Relaxed structures from a DFT study of an O vacancy in amorphous In-Ga-Zn oxide (In:Ga:Zn = 10:1:1)

They can include metastable forms and reference structures, such as a clean host or a free molecule. Learned potentials proposed many of the starting structures, and made any amorphous part.

A periodic cell (Ga6In60O104Zn6, charge +2), relaxed in r2SCAN:
176
Lattice="13.3122 0 0 0 13.3122 0 0 0 13.3122" pbc="T T T"
O 0.903 8.913 0.039
O 5.436 6.472 0.192
O 2.724 0.976 0.28
In 2.153 3.098 0.316
In 12.126 8.8 0.389
In 7.529 12.691 0.627
In 9.93 3.641 0.722
O 9.083 5.599 0.753
O 1.242 11.762 0.829
Zn 7.189 5.956 0.859
O 10 8.212 0.907
O 10.983 1.719 1.022
O 6.412 4.075 1.016
O 6.117 0.987 1.086
O 3.628 4.349 1.072
In 8.047 8.999 1.125
O 5.847 9.343 1.092
Zn 12.922 2.02 1.198
In 12.376 12.19 1.153
In 2.525 6.259 1.29
O 3.352 8.15 1.299
Zn 5.042 11.1 1.31
Ga 7.295 2.436 1.444
O 11.714 4.659 1.55
In 2.012 9.842 1.535
O 8.197 10.95 1.566
O 12.426 7.364 1.891
O 12.21 10.302 1.89
O 0.114 0.41 2.118
In 10.581 6.507 2.08
O 1.138 2.994 2.235
In 2.207 13.149 2.219
O 7.263 7.361 2.394
In 5.153 7.831 2.429
O 3.431 11.275 2.386
O 8.25 0.197 2.485
O 8.867 3.023 2.451
In 5.26 4.302 2.829
O 3.64 1.165 2.886
In 10.043 1.22 2.919
O 1.433 6.002 3.045
O 4.179 6.141 3.124
O 11.091 12.668 3.074
In 13.05 4.249 3.226
O 5.981 11.892 3.186
O 6.424 2.49 3.295
In 5.544 0.64 3.418
O 1.498 9.151 3.535
In 8.17 11.671 3.538
In 0.066 7.635 3.653
In 11.43 10.555 3.783
O 11.853 2.405 3.931
O 9.632 6.384 3.902
Ga 7.805 6.605 4.01
O 9.421 10.012 3.999
In 2.355 2.409 4.066
O 6.891 5.043 4.089
In 12.751 0.346 4.219
Ga 2.775 5.316 4.221
O 4.823 8.874 4.15
O 3.879 3.811 4.277
O 1.521 0.492 4.37
In 4.564 10.907 4.354
In 7.994 3.294 4.508
O 12.431 5.89 4.501
O 1.228 4.064 4.8
O 9.287 1.547 4.877
O 12.181 8.889 4.897
O 12.911 11.612 4.909
In 1.151 10.158 5.335
O 2.829 11.419 5.283
O 7.593 7.733 5.438
O 5.013 0.461 5.528
In 10.652 5.773 5.648
O 7.914 12.009 5.587
In 3.981 7.962 5.732
O 2.762 6.219 5.835
In 9.196 9.118 5.821
In 2.894 0.037 5.944
O 9.4 4.098 5.891
In 11.05 2.473 5.965
O 12.03 0.582 6.231
In 0.507 5.421 6.228
O 2.888 2.069 6.267
In 8.293 0.586 6.445
O 5.152 10.409 6.432
O 7.133 2.507 6.502
O 11.94 4.347 6.686
O 2.6 9.114 6.708
In 5.016 2.256 6.773
O 10.231 7.474 6.856
O 10.551 10.495 6.909
O 0.274 7.357 6.964
In 12.283 11.907 7
In 12.036 8.739 7.114
O 0.261 10.239 7.23
In 6.849 11.143 7.268
O 4.943 7.184 7.383
In 6.984 7.418 7.405
O 9.781 1.681 7.628
Zn 3.593 5.558 7.562
O 7.993 9.392 7.602
Zn 2.122 3.016 7.721
In 8.572 3.493 7.835
In 3.579 10.746 7.809
O 2.472 12.5 7.825
O 4.205 3.835 7.977
O 1.123 4.571 7.994
O 7.944 5.614 8.069
O 7.477 12.932 8.098
In 1.592 8.172 8.356
O 5.159 1.511 8.767
In 12.438 4.522 8.844
In 9.767 6.432 8.935
In 9.754 10.204 8.932
O 12.681 12.748 8.924
O 10.257 4.255 9.002
In 11.151 0.978 9.13
O 2.843 6.532 9.065
O 11.796 6.579 9.095
O 5.243 11.625 9.091
Ga 6.032 0.021 9.212
O 11.77 9.687 9.153
O 12.602 2.452 9.278
O 2.268 2.008 9.379
O 3.127 9.444 9.412
In 1.466 13.257 9.409
O 6.537 7.374 9.548
In 4.446 7.759 9.745
O 10.218 12.312 9.825
In 4.161 2.968 10.002
O 7.866 3.32 9.974
In 7.005 5.309 10.033
O 9.481 8.24 10.025
O 8.06 10.743 10.103
O 0.8 7.917 10.326
In 12.018 8.1 10.537
O 10.007 1.771 10.733
Ga 9.702 3.696 10.704
O 0.173 4.76 10.73
O 5.128 4.942 10.666
In 7.539 8.84 10.735
Ga 8.549 12.418 10.705
O 7.033 0.208 10.762
In 0.767 2.676 10.807
In 12.218 11.457 10.76
O 8.885 5.611 10.909
O 1.062 11.263 10.858
In 1.943 5.907 10.99
O 5.521 9.26 11.105
O 0.73 0.63 11.203
In 4.734 11.195 11.188
O 3.648 12.981 11.25
Zn 7.302 2.065 11.43
In 1.832 9.335 11.503
O 2.812 3.792 11.557
O 3.306 7.464 11.566
O 5.343 2.453 11.829
O 11.732 9.733 11.866
O 10.786 4.025 12.168
O 11.678 6.913 12.321
In 9.589 6.903 12.414
In 1.839 12.628 12.351
In 10.374 0.858 12.534
O 8.967 12.639 12.485
O 11.884 12.709 12.535
O 7.808 7.994 12.591
O 3.402 10.269 12.602
In 4.926 4.496 12.712
In 4.703 0.712 12.827
In 12.626 5 12.751
O 0.182 2.951 12.903
In 4.67 8.394 12.87
O 5.669 12.045 13.025
O 8.377 2.259 13.122
O 1.312 5.642 13.079

A periodic cell (Ga6In60O104Zn6, charge +2), relaxed in HSE06:
176
Lattice="13.3122 0 0 0 13.3122 0 0 0 13.3122" pbc="T T T"
O 5.476 6.454 0.132
O 0.895 8.935 0.053
O 2.723 0.996 0.296
In 2.152 3.095 0.314
In 12.116 8.803 0.386
In 7.539 12.689 0.637
In 9.925 3.634 0.726
O 9.08 5.59 0.758
O 1.259 11.772 0.822
Zn 7.182 5.933 0.887
O 9.987 8.197 0.918
O 10.98 1.723 1.013
O 3.592 4.389 1.03
O 6.125 0.974 1.107
O 6.381 4.063 1.051
In 8.036 8.979 1.114
O 5.833 9.302 1.099
Zn 12.922 2.033 1.202
In 12.398 12.199 1.156
In 2.48 6.26 1.259
O 3.349 8.118 1.304
Zn 5.089 11.084 1.342
Ga 7.289 2.432 1.452
In 2.035 9.841 1.523
O 11.712 4.661 1.553
O 8.115 10.921 1.584
O 12.409 7.383 1.894
O 12.149 10.322 1.858
O 0.133 0.413 2.112
In 10.585 6.499 2.072
O 1.126 3.016 2.229
In 2.208 13.144 2.216
O 7.247 7.351 2.404
O 3.437 11.263 2.364
O 8.287 0.168 2.472
O 8.864 3.008 2.451
In 5.139 7.838 2.457
O 3.621 1.133 2.922
In 10.045 1.219 2.918
In 5.281 4.309 2.865
O 1.444 6.038 3.036
O 4.22 6.139 3.148
O 11.114 12.693 3.056
In 13.041 4.254 3.232
O 5.963 11.909 3.226
O 6.429 2.477 3.317
In 5.523 0.65 3.454
O 1.459 9.182 3.524
In 8.157 11.671 3.536
In 0.054 7.652 3.644
In 11.429 10.562 3.766
O 11.851 2.409 3.931
O 9.644 6.36 3.888
Ga 7.821 6.591 4.007
O 9.428 10.05 4.034
In 2.334 2.416 4.068
O 6.919 5.025 4.097
In 12.745 0.351 4.211
O 3.844 3.812 4.223
Ga 2.772 5.33 4.199
O 4.8 8.886 4.173
O 1.495 0.528 4.394
In 4.531 10.912 4.352
In 8.005 3.282 4.515
O 12.445 5.899 4.503
O 1.223 4.087 4.784
O 9.289 1.554 4.879
O 12.155 8.89 4.882
O 12.888 11.618 4.888
O 2.792 11.469 5.21
In 1.151 10.196 5.323
O 7.636 7.707 5.443
O 5.005 0.478 5.55
In 10.66 5.764 5.637
O 7.926 12.064 5.561
In 3.941 7.965 5.734
O 2.764 6.215 5.826
In 9.227 9.092 5.819
In 2.889 0.05 5.942
O 9.404 4.097 5.896
In 11.05 2.47 5.958
O 12.01 0.578 6.211
In 0.509 5.428 6.225
O 2.905 2.076 6.267
O 5.119 10.506 6.437
In 8.299 0.61 6.46
O 7.141 2.51 6.529
O 11.938 4.342 6.672
O 2.602 9.154 6.713
In 5.025 2.227 6.821
O 10.268 7.465 6.84
O 10.541 10.494 6.924
O 0.284 7.362 6.983
In 12.254 11.915 6.976
In 12.055 8.752 7.097
O 0.237 10.271 7.189
In 6.874 11.155 7.178
O 4.961 7.181 7.331
In 6.988 7.417 7.397
O 9.79 1.681 7.636
Zn 3.649 5.562 7.555
O 7.971 9.402 7.554
Zn 2.141 3.027 7.725
In 8.588 3.501 7.84
O 2.475 12.503 7.823
In 3.596 10.764 7.864
O 4.208 3.82 7.989
O 1.105 4.567 7.976
O 7.954 5.624 8.078
O 7.433 12.917 8.062
In 1.621 8.153 8.353
O 5.171 1.497 8.805
In 12.441 4.509 8.832
In 9.777 6.428 8.935
In 9.762 10.184 8.927
O 12.669 12.749 8.903
O 10.261 4.252 9.005
In 11.155 0.982 9.141
O 2.869 6.528 9.06
O 11.792 6.55 9.12
O 11.771 9.654 9.142
O 5.209 11.625 9.169
Ga 6.036 13.303 9.231
O 12.607 2.448 9.281
O 2.268 2.002 9.375
O 3.128 9.422 9.405
In 1.427 13.278 9.371
O 6.507 7.368 9.534
In 4.44 7.765 9.773
O 10.24 12.307 9.85
O 9.438 8.245 9.946
In 4.164 2.955 10.018
O 7.89 3.329 9.985
In 7.02 5.315 10.034
O 8.095 10.73 10.111
O 0.818 7.922 10.318
In 12.042 8.083 10.527
O 7.077 0.205 10.746
Ga 9.71 3.695 10.706
O 0.178 4.753 10.716
O 5.169 4.886 10.674
In 7.531 8.833 10.71
Ga 8.571 12.396 10.725
O 10.051 1.776 10.756
In 0.777 2.682 10.799
In 12.217 11.444 10.764
O 8.889 5.632 10.899
O 1.047 11.259 10.877
In 1.942 5.897 10.981
O 5.525 9.246 11.125
O 0.742 0.636 11.18
In 4.737 11.181 11.243
O 3.656 12.958 11.331
Zn 7.293 2.063 11.431
O 2.799 3.79 11.539
In 1.814 9.335 11.515
O 3.308 7.434 11.567
O 11.748 9.71 11.849
O 5.328 2.433 11.857
O 10.768 4.049 12.18
O 11.662 6.913 12.311
In 1.822 12.649 12.342
In 9.586 6.884 12.428
In 10.391 0.843 12.539
O 8.973 12.646 12.505
O 11.892 12.697 12.541
O 7.854 8.031 12.563
O 3.403 10.211 12.599
In 4.929 4.494 12.715
In 12.617 4.996 12.726
In 4.7 0.706 12.869
O 0.195 2.958 12.893
In 4.666 8.361 12.876
O 1.272 5.684 13.046
O 8.363 2.279 13.131
O 5.684 12.041 13.05

A periodic cell (Ga6In60O104Zn6, charge +2), relaxed in r2SCAN:
176
Lattice="13.3122 0 0 0 13.3122 0 0 0 13.3122" pbc="T T T"
O 5.295 6.254 0.11
In 12.043 8.802 0.266
In 2.236 2.77 0.481
O 2.958 0.699 0.572
Zn 7.141 5.919 0.743
O 9.954 8.165 0.746
In 7.496 12.542 0.687
In 10.018 3.653 0.828
Zn 4.744 10.872 0.763
O 9.078 5.556 0.85
O 1.189 11.673 0.884
O 6.157 0.956 1.034
O 6.422 4.023 1.003
In 7.98 8.848 1.043
O 5.786 9.24 0.96
O 3.649 4.16 1.127
O 11.033 1.703 1.16
In 2.657 6.114 1.219
O 3.339 8.097 1.167
Zn 12.964 1.941 1.334
In 12.404 12.216 1.252
Ga 7.339 2.447 1.397
In 1.887 9.683 1.484
O 11.781 4.682 1.604
O 8.119 10.778 1.556
O 12.165 10.275 1.824
O 12.378 7.436 1.851
In 10.563 6.543 2.059
O 3.486 11.036 2.17
O 0.26 0.321 2.344
O 1.199 2.838 2.364
O 7.128 7.316 2.371
In 2.249 12.823 2.401
O 8.852 2.91 2.511
In 5.042 7.958 2.506
O 8.2 0.021 2.555
In 5.278 4.316 2.824
O 1.421 5.887 2.919
In 9.978 1.118 3.003
In 5.614 0.555 3.075
O 4.161 6.152 3.053
O 11.123 12.636 3.079
O 6.35 2.42 3.283
In 13.079 4.184 3.26
O 5.944 11.88 3.295
O 1.492 9.049 3.465
In 8.056 11.437 3.52
O 3.591 0.657 3.571
In 0.1 7.521 3.587
In 11.457 10.51 3.751
O 9.578 6.379 3.86
O 9.517 9.854 3.906
O 11.787 2.379 3.977
O 6.928 4.949 4.037
Ga 7.739 6.564 3.982
In 2.356 2.359 4.231
O 3.836 3.804 4.214
Ga 2.755 5.331 4.192
In 4.304 10.948 4.19
In 12.702 0.333 4.34
O 4.802 8.956 4.29
O 12.427 5.855 4.495
O 2.337 11.664 4.521
In 7.927 3.143 4.566
O 1.238 4.066 4.836
O 12.32 8.894 4.878
O 9.198 1.292 4.985
O 12.83 11.59 5.009
O 1.162 0.947 5.158
In 1.046 10.098 5.257
O 7.478 7.719 5.398
In 10.606 5.694 5.554
O 7.894 11.241 5.571
O 2.641 6.277 5.765
In 8.934 9.199 5.751
O 9.427 3.978 5.856
In 4.065 7.926 5.919
In 2.794 13.182 5.931
In 11.03 2.47 6.006
O 4.675 11.777 6.167
O 11.684 0.457 6.25
O 3.338 1.859 6.295
In 0.519 5.405 6.261
O 7.063 2.751 6.477
O 2.638 9.33 6.543
In 9.186 13.162 6.527
O 11.919 4.348 6.728
O 10.149 7.44 6.7
O 5.082 6.469 6.942
O 0.35 7.354 6.905
In 5.144 2.57 6.962
In 11.981 8.506 7.004
O 10.301 11.385 6.989
In 12.375 11.912 7.129
In 6.548 10.916 7.177
O 0.174 10.094 7.268
In 6.856 7.383 7.402
Zn 3.446 5.535 7.574
O 5.254 9.181 7.557
O 9.816 1.635 7.726
Zn 2.203 2.858 7.669
O 8.088 9.327 7.697
In 8.568 3.407 7.847
In 3.649 10.82 7.807
O 2.209 12.358 7.768
O 7.6 12.669 7.854
O 1.171 4.434 7.956
O 4.013 3.819 8.147
O 7.97 5.611 8.087
In 1.49 8.488 8.242
In 9.805 6.407 8.737
O 5.317 1.472 8.754
O 11.327 9.395 8.8
In 9.618 10.501 8.779
In 12.472 4.467 8.883
O 2.821 6.842 8.879
Ga 6.321 0.012 9.029
O 11.842 6.549 8.957
O 5.336 11.692 9.021
O 12.684 12.788 9.043
O 10.245 4.281 9.116
In 11.143 1.036 9.266
O 2.267 1.889 9.346
O 12.62 2.454 9.48
In 4.446 8.07 9.542
O 3.003 9.693 9.451
In 1.507 13.191 9.525
O 6.43 7.267 9.55
O 7.758 3.212 9.797
In 6.9 5.185 10.006
O 10.245 12.356 9.977
In 4.176 2.758 10.066
O 0.677 8.075 10.206
O 9.489 7.742 10.348
O 8.2 10.59 10.319
In 11.847 8.11 10.43
O 7.197 0.138 10.65
O 5.012 4.745 10.664
O 0.324 4.758 10.71
In 7.57 8.657 10.722
O 9.934 1.823 10.842
Ga 9.668 3.734 10.817
In 1.79 6.261 10.82
In 0.896 2.644 10.927
O 1.013 11.323 10.879
In 12.208 11.645 10.944
Ga 8.608 12.292 10.896
In 4.771 11.224 11.029
O 5.55 9.278 11.082
O 3.652 13.015 11.155
Zn 7.465 1.998 11.332
O 8.53 5.184 11.32
O 0.859 0.604 11.386
O 3.27 7.676 11.394
In 1.822 9.425 11.431
O 11.667 9.789 11.706
O 5.547 2.323 11.806
O 2.926 3.174 11.806
O 10.867 4.076 12.244
In 9.572 6.705 12.341
O 11.709 6.903 12.258
In 1.978 12.505 12.449
O 3.355 10.522 12.529
O 7.642 7.734 12.598
O 9.001 12.618 12.638
In 4.768 0.654 12.72
In 10.313 0.929 12.665
In 4.891 4.267 12.696
O 11.865 12.822 12.673
In 12.746 5.016 12.776
In 4.768 8.142 12.756
O 1.427 5.784 12.913
O 5.745 12.026 12.869
O 0.255 2.953 13.05
O 8.468 2.237 13.154
O 0.817 8.944 13.203

A periodic cell (Ga6In60O104Zn6, charge +2), relaxed in HSE06:
176
Lattice="13.3122 0 0 0 13.3122 0 0 0 13.3122" pbc="T T T"
O 5.353 6.221 0.027
In 12.04 8.817 0.266
In 2.244 2.76 0.48
O 2.979 0.707 0.565
Zn 7.148 5.874 0.743
In 7.51 12.503 0.737
In 10.027 3.652 0.834
O 9.084 5.549 0.848
O 9.942 8.161 0.751
Zn 4.748 10.84 0.751
O 5.762 9.191 0.949
O 1.209 11.687 0.871
O 6.397 3.988 1.017
In 7.961 8.817 1.033
O 6.193 0.928 1.058
O 3.63 4.18 1.092
O 11.032 1.71 1.165
In 2.625 6.104 1.208
O 3.338 8.063 1.151
Zn 12.965 1.959 1.333
In 12.438 12.236 1.255
Ga 7.35 2.435 1.396
In 1.912 9.684 1.471
O 11.778 4.69 1.612
O 8.039 10.721 1.608
O 12.119 10.31 1.802
O 12.358 7.462 1.852
In 10.565 6.543 2.041
O 3.494 11.026 2.169
O 0.293 0.332 2.345
O 1.192 2.861 2.356
O 7.109 7.296 2.373
In 2.261 12.811 2.387
O 8.854 2.875 2.511
In 5.023 7.946 2.511
O 8.26 13.254 2.588
In 5.274 4.293 2.828
O 1.421 5.913 2.914
In 9.984 1.101 3.017
O 4.17 6.131 3.03
In 5.558 0.58 3.072
O 11.184 12.677 3.081
O 6.353 2.399 3.307
In 13.085 4.208 3.253
O 5.908 11.932 3.304
O 1.458 9.086 3.438
O 3.55 0.689 3.535
In 0.096 7.543 3.566
In 8.004 11.393 3.562
In 11.479 10.543 3.746
O 9.582 6.382 3.838
O 11.807 2.395 3.988
O 6.941 4.896 4.006
Ga 7.738 6.507 3.957
O 9.565 9.941 4.003
In 2.331 2.365 4.23
O 3.806 3.801 4.174
Ga 2.754 5.34 4.176
In 4.315 10.948 4.206
In 12.721 0.356 4.342
O 4.726 8.938 4.282
O 12.436 5.878 4.488
O 2.345 11.679 4.513
In 7.932 3.117 4.584
O 1.23 4.085 4.82
O 12.355 8.922 4.864
O 9.202 1.307 5
O 12.828 11.618 5.026
O 1.161 0.968 5.191
In 1.044 10.124 5.247
O 7.471 7.576 5.426
In 10.615 5.702 5.53
O 7.543 10.787 5.451
O 2.631 6.285 5.746
In 8.84 9.102 5.72
O 9.447 3.985 5.85
In 4.034 7.932 5.938
In 2.788 13.184 5.939
In 11.08 2.523 6.001
In 0.53 5.425 6.248
O 4.614 11.77 6.184
O 11.672 0.494 6.251
O 3.378 1.845 6.282
O 7.078 2.794 6.511
O 2.607 9.335 6.55
In 9.277 0.009 6.634
O 11.931 4.379 6.726
O 10.174 7.423 6.683
O 5.05 6.475 6.941
O 0.33 7.354 6.937
In 5.164 2.556 6.986
In 11.983 8.525 6.961
O 10.241 11.484 7.013
In 12.342 11.929 7.124
In 6.508 10.854 7.203
O 0.147 10.12 7.254
In 6.83 7.329 7.426
Zn 3.432 5.53 7.605
O 5.201 9.159 7.601
Zn 2.223 2.854 7.671
O 8.082 9.263 7.725
O 7.552 12.683 7.69
O 9.877 1.713 7.778
In 3.615 10.828 7.818
O 2.21 12.383 7.785
In 8.595 3.458 7.859
O 1.182 4.438 7.923
O 4.023 3.803 8.149
O 7.988 5.62 8.127
In 1.471 8.497 8.245
In 9.831 6.427 8.729
In 9.606 10.484 8.745
O 5.349 1.464 8.762
O 11.297 9.372 8.756
In 12.499 4.488 8.882
O 2.808 6.862 8.89
O 11.852 6.546 8.993
O 5.361 11.679 9.021
O 12.674 12.806 9.033
Ga 6.352 13.303 8.978
O 10.268 4.309 9.129
In 11.19 1.069 9.318
O 2.281 1.884 9.349
O 2.974 9.704 9.447
O 12.659 2.483 9.484
In 4.428 8.096 9.537
In 1.473 13.21 9.516
O 6.402 7.251 9.565
O 7.821 3.229 9.82
In 6.929 5.19 10.045
O 10.27 12.348 9.994
In 4.19 2.731 10.07
O 0.67 8.109 10.211
O 9.484 7.739 10.336
O 8.215 10.586 10.294
In 11.84 8.125 10.421
O 7.271 0.134 10.568
O 5.06 4.679 10.66
O 0.355 4.77 10.7
In 7.567 8.657 10.686
Ga 9.684 3.746 10.823
In 1.766 6.308 10.827
O 9.992 1.833 10.875
In 0.927 2.661 10.93
O 0.994 11.344 10.89
Ga 8.638 12.269 10.907
In 4.792 11.225 11.04
In 12.198 11.653 10.967
O 5.547 9.278 11.077
O 3.691 13.005 11.182
Zn 7.466 1.98 11.311
O 8.547 5.193 11.345
O 0.885 0.62 11.382
O 3.263 7.695 11.391
In 1.815 9.452 11.434
O 11.671 9.789 11.696
O 5.555 2.285 11.82
O 2.946 3.16 11.806
O 10.875 4.088 12.26
In 9.573 6.727 12.337
O 11.699 6.918 12.254
In 1.996 12.517 12.435
O 3.353 10.536 12.515
O 7.669 7.776 12.565
In 4.792 0.631 12.745
In 10.296 0.92 12.691
In 4.89 4.24 12.685
In 4.778 8.102 12.74
O 8.976 12.62 12.654
O 11.853 12.825 12.689
In 12.742 5.02 12.752
O 1.394 5.824 12.906
O 5.771 12.015 12.884
O 0.28 2.969 13.043
O 8.476 2.242 13.155
O 0.814 8.982 13.205

A periodic cell (Ga6In60O104Zn6), relaxed in r2SCAN:
176
Lattice="13.3122 0 0 0 13.3122 0 0 0 13.3122" pbc="T T T"
O 5.206 6.346 -0.001
In 12.061 8.815 0.215
In 2.224 2.814 0.39
Zn 7.122 6.006 0.483
O 2.908 0.758 0.616
O 10.001 8.168 0.705
In 9.997 3.66 0.787
O 9.091 5.573 0.821
In 7.537 12.587 0.784
O 6.446 4.115 0.875
O 1.182 11.704 0.917
In 8.019 8.863 0.968
O 5.829 9.256 1.019
O 6.242 0.947 1.07
O 10.997 1.718 1.091
O 3.664 4.174 1.067
Zn 12.945 1.955 1.21
In 2.688 6.128 1.211
O 3.345 8.111 1.241
Zn 5.047 11.027 1.201
In 12.365 12.184 1.237
Ga 7.309 2.503 1.345
In 1.952 9.741 1.414
O 11.824 4.654 1.544
O 8.248 10.774 1.562
O 12.462 7.402 1.761
O 12.014 10.265 1.814
In 10.645 6.519 1.95
O 0.161 0.369 2.189
O 7.156 7.268 2.244
O 3.444 11.08 2.204
O 1.257 2.862 2.29
O 8.851 2.911 2.462
In 5.091 7.952 2.536
In 2.226 12.911 2.52
In 5.305 4.337 2.714
O 8.147 13.298 2.741
In 9.965 1.145 2.954
O 1.492 5.899 2.956
O 4.208 6.142 3.022
O 6.362 2.53 3.097
O 5.925 11.736 3.084
O 11.079 12.647 3.078
In 13.139 4.138 3.215
O 1.43 9.09 3.391
In 5.933 0.532 3.517
In 0.112 7.522 3.538
O 3.826 0.575 3.614
In 8.027 11.306 3.553
O 9.668 6.321 3.744
Ga 7.846 6.458 3.745
In 11.38 10.502 3.78
O 11.822 2.414 3.918
In 2.521 2.352 4.119
O 9.445 9.797 4.123
O 3.933 3.826 4.197
O 6.88 4.962 4.152
Ga 2.834 5.342 4.22
In 4.318 10.891 4.205
In 12.707 0.374 4.25
O 12.462 5.81 4.433
O 4.889 8.914 4.352
O 1.405 0.676 4.512
O 2.367 11.534 4.581
In 7.777 2.986 4.664
O 1.314 4.012 4.818
O 12.29 8.864 4.845
O 9.342 1.35 4.97
O 12.799 11.604 4.956
In 1.028 10.045 5.247
O 7.461 7.38 5.294
O 6.575 1.159 5.498
In 10.623 5.602 5.463
O 7.67 11.527 5.544
O 9.41 3.937 5.805
O 2.827 6.211 5.848
In 8.802 8.826 5.826
In 2.84 13.125 5.85
In 11.037 2.419 5.975
In 4.308 7.869 6.098
O 3.248 1.806 6.229
In 0.498 5.352 6.19
O 4.667 11.722 6.186
O 12.257 0.739 6.308
In 6.403 5.795 6.439
In 8.657 13.268 6.392
O 2.659 9.228 6.503
O 6.828 3.632 6.601
O 10.173 7.34 6.617
O 11.927 4.342 6.709
In 5.238 2.284 6.796
O 0.371 7.321 6.801
In 11.985 8.481 6.987
O 10.266 11.888 6.99
In 12.366 12.019 7.048
O 0.137 10.105 7.229
In 6.502 10.849 7.205
Zn 2.237 2.785 7.607
O 5.134 9.194 7.648
O 8.149 9.54 7.627
O 9.748 1.654 7.653
Zn 3.149 5.334 7.664
O 2.172 12.38 7.718
In 3.577 10.794 7.815
In 8.602 3.465 7.864
O 1.24 4.431 7.901
O 4.09 3.718 7.997
O 7.936 5.571 8.039
O 7.581 12.54 8.051
In 1.521 8.419 8.177
In 9.721 6.487 8.629
In 9.562 10.779 8.621
O 5.369 1.424 8.718
O 11.166 9.445 8.67
O 11.8 6.627 8.823
O 2.896 6.82 8.838
In 12.42 4.526 8.857
O 12.65 12.793 9.037
O 10.219 4.376 9.13
O 5.214 11.659 9.122
Ga 6.248 13.226 9.137
In 11.106 1.046 9.178
O 2.271 1.859 9.302
O 12.599 2.496 9.397
O 2.909 9.644 9.425
In 1.457 13.179 9.498
In 4.498 8.099 9.556
O 6.378 7.21 9.651
O 7.784 3.204 9.822
In 4.193 2.732 9.99
In 6.875 5.214 9.962
O 10.216 12.431 10.041
O 0.636 8.062 10.135
O 9.506 7.693 10.324
In 11.784 8.169 10.328
O 8.266 10.558 10.33
O 4.987 4.68 10.565
O 0.307 4.807 10.648
In 7.566 8.623 10.627
O 7.147 0.1 10.748
O 10.002 1.875 10.799
In 0.881 2.681 10.841
Ga 9.596 3.754 10.809
In 1.786 6.288 10.831
O 1.01 11.387 10.887
In 12.177 11.681 10.914
Ga 8.573 12.246 10.96
O 5.576 9.312 11.103
In 4.768 11.226 11.191
Zn 7.386 2.003 11.345
O 3.666 13.012 11.316
O 0.854 0.657 11.355
O 8.431 5.171 11.37
O 3.238 7.682 11.365
In 1.784 9.451 11.359
O 11.687 9.808 11.643
O 2.871 3.247 11.71
O 5.469 2.306 11.815
O 10.822 4.186 12.204
O 11.738 6.939 12.186
In 9.612 6.666 12.284
In 1.928 12.584 12.496
In 10.309 0.931 12.594
In 4.862 4.327 12.609
O 7.698 7.726 12.561
O 3.351 10.349 12.553
In 12.737 5.045 12.743
O 9.008 12.617 12.691
O 11.872 12.83 12.654
In 4.638 8.326 12.786
In 4.79 0.652 12.874
O 1.428 5.783 12.919
O 0.227 2.989 12.969
O 5.764 11.998 12.999
O 8.46 2.267 13.087
O 0.815 8.988 13.165
